Relaxed point defects in In5As3Se3 (Pmm2)

Each is one defect in a periodic cell, named by the atoms that it adds and removes. Nearby atoms may have rearranged, and its site needn't be the most stable one. Unless it was free, the lattice is the bulk crystal's, which may come from another functional.

One Se vacancy (As18In30Se17), relaxed in r2SCAN:
65
Lattice="0 0 -12.1002 0 -12.7031 -12.1002 -12.7391 0 -24.2004" pbc="T T T"
In -10.63 -10.532 -39.33
As -8.509 -10.515 -37.763
Se -10.627 -8.295 -34.642
Se -10.627 -4.408 -34.642
In -6.37 -10.536 -33.26
In -10.665 -10.511 -33.218
In -10.665 -2.192 -33.218
As -8.497 -10.508 -31.72
Se -8.682 -6.352 -31.75
In -8.497 -8.351 -30.192
In -8.497 -4.352 -30.192
As -10.616 0 -28.731
Se -10.591 -8.269 -28.558
Se -6.37 -8.286 -28.582
Se -10.591 -4.434 -28.558
In -6.37 -10.538 -27.193
In -10.63 -2.171 -27.23
As -4.23 -10.515 -25.662
Se -8.499 -6.352 -25.721
Se -4.24 -6.352 -25.721
As -8.509 -2.188 -25.662
In -8.491 -8.337 -24.157
In -4.248 -8.337 -24.157
In -8.491 -4.367 -24.157
In -4.248 -4.367 -24.157
In -8.516 0 -24.184
As -6.37 0 -22.663
As -10.635 0 -22.607
Se -6.37 -8.291 -22.529
Se -2.112 -8.295 -22.542
Se -6.37 -4.412 -22.529
In -6.37 -2.167 -21.16
In -2.074 -10.511 -21.118
As -4.242 -10.508 -19.62
Se -4.057 -6.352 -19.649
As -8.497 -2.195 -19.62
As -4.242 -2.195 -19.62
As 0 -10.315 -19.51
In -8.484 0 -18.165
In -4.255 0 -18.165
In -4.242 -8.351 -18.092
In 0 -7.885 -18.094
In -4.242 -4.352 -18.092
As -6.37 0 -16.605
Se -2.148 -8.269 -16.458
Se -6.37 -4.417 -16.482
Se -2.148 -4.434 -16.458
In -2.109 -10.532 -15.13
In -6.37 -2.165 -15.093
In -2.109 -2.171 -15.13
As 0 -10.525 -13.567
Se 0 -6.352 -13.644
As -4.23 -2.188 -13.562
As 0 -2.178 -13.567
In 0 -8.34 -12.081
In 0 -4.363 -12.081
In -4.223 0 -12.084
In 0 0 -12.082
As -2.104 0 -10.506
Se -2.112 -4.408 -10.442
In -2.074 -2.192 -9.018
As 0 -2.388 -7.409
In 0 0 -6.085
In 0 -4.818 -5.994
As -2.123 0 -4.53
